Relaxed point defects in Ta2ZrC3 (P-3m1)

Each is one defect in a periodic cell, named by the atoms that it adds and removes. Nearby atoms may have rearranged, and its site needn't be the most stable one. Unless it was free, the lattice is the bulk crystal's, which may come from another functional.

One C vacancy (C26Ta18Zr9), relaxed in r2SCAN:
53
Lattice="9.6172 0 0 -4.8086 8.3287 0 4.8086 2.7762 7.8742" pbc="T T T"
Zr 3.213 0.012 0
Zr 6.405 0.012 0
Zr 1.617 2.776 0
Zr 4.809 2.776 0
Zr 8.001 2.776 0
Zr 3.213 5.541 0
Zr 6.405 5.541 0
Zr 4.809 8.329 0.01
C 1.59 0.918 1.411
C 4.809 0.928 1.408
C 8.027 0.918 1.411
C 0 3.691 1.426
C 3.208 3.7 1.408
C 6.409 3.7 1.408
C -1.612 6.483 1.426
C 1.612 6.483 1.426
C 4.809 6.492 1.411
Ta 9.617 1.938 2.62
Ta 3.13 7.36 2.62
Ta 6.487 7.36 2.62
Ta 3.173 1.832 2.667
Ta 6.445 1.832 2.667
Ta 1.631 4.611 2.69
Ta 7.987 4.611 2.69
Ta 4.809 4.665 2.667
Ta 0 7.435 2.69
C 4.809 2.776 3.929
C 8.023 2.762 3.937
C 11.212 2.762 3.937
C 3.214 5.567 3.937
C 6.403 5.567 3.937
C 9.617 5.552 3.945
C 1.619 8.329 3.937
C 7.998 8.329 3.937
Ta 3.178 3.718 5.184
Ta 6.439 3.718 5.184
Ta 9.617 3.663 5.208
Ta 1.636 6.497 5.208
Ta 7.981 6.497 5.208
Ta 0 9.222 5.184
Ta 4.809 6.391 5.254
Ta 3.13 9.298 5.254
Ta 6.487 9.298 5.254
C 4.809 4.638 6.449
C 1.612 10.174 6.449
C 8.005 10.174 6.449
C 8.017 4.629 6.466
C 11.217 4.629 6.466
C 3.218 7.411 6.463
C 6.399 7.411 6.463
C 9.617 7.4 6.466
C 4.809 10.165 6.463
Zr 4.809 8.329 7.864
